Crystal record: V5RhAl2 (P-4m2)

V5RhAl2 was built from V5RhGa2 (P-4m2; itself a constructed crystal) by replacing Ga by Al.

r2SCAN: meta-GGA DFT, gave the structure
HSE06: hybrid DFT, at the r2SCAN geometry
PBEsol: plane-wave DFT, relaxed for itself

Computing times, on virtual CPUs of a shared Intel Xeon server
Method | k-points | One run
r2SCAN | 8×8×8 | 84 s on 1 CPU
PBEsol | 8×8×8 | 78 s on 1 CPU
r2SCAN+SOC | 8×8×8 | 3 min on 2 CPUs
HSE06 | 7×7×7 | 2.4 min on 6 CPUs
HISS | 7×7×7 | 78 s on 6 CPUs
One run is the wall time to compute the 8-atom cell from scratch, at fixed geometry with those k-points, plus any analysis of its bands, orbitals and charges, which differs between methods.

The resistivity is only the part that phonons cause in a perfect, ordered crystal, by the Boltzmann equation with harmonic phonons and no thermal expansion. In tests, half of 74 compounds measured 1.1 to 2 times r2SCAN's value, or 1.2 to 2.1 times PBEsol's, in part from their defects. A quarter measured more, carbides often several times as much, and a few about a third less than was computed. With a mean free path under about 3 nm a real metal's resistivity begins to saturate. That is left out, and may be why PBEsol puts titanium's and vanadium's about 25% high. Vanadium's is 60% high in r2SCAN, which makes its coupling too strong. The mean over directions is the inverse of the mean conductivity, and is near a polycrystal's value. HSE06 tends to make a metal's bands too wide and its moments too large, so a GGA is often nearer to measurement. The density of states is a broadened average over interpolated bands, and can be 20% or more from the value at the Fermi level itself.

The crystal is tetragonal, P-4m2 (No. 115), with a = 4.732 Å, c = 4.822 Å. Its sites are V 1a (0, 0, 0), 4k (0.254, 1/2, 0.243); Al 2g (1/2, 0, 0.249); Rh 1d (0, 0, 1/2).

At 0 K, r2SCAN finds no imaginary vibration in a supercell of 216 atoms.

Property | r2SCAN | HSE06 | PBEsol
Formation energy (eV/atom) | −0.389 | n/a | −0.345
Volume per atom (Å³) | 13.50 | n/a | 13.28
Resistivity from phonons at 300 K (mean over directions), in μΩ cm | n/a | n/a | 104.9
Bulk modulus (GPa) | n/a | n/a | 190
Density of states at E_F (states/eV per atom) | 0.63 | 0.26 | 0.77

It has no band gap in r2SCAN, and the states at the Fermi level are mainly V d. It has none in HSE06 or HISS either.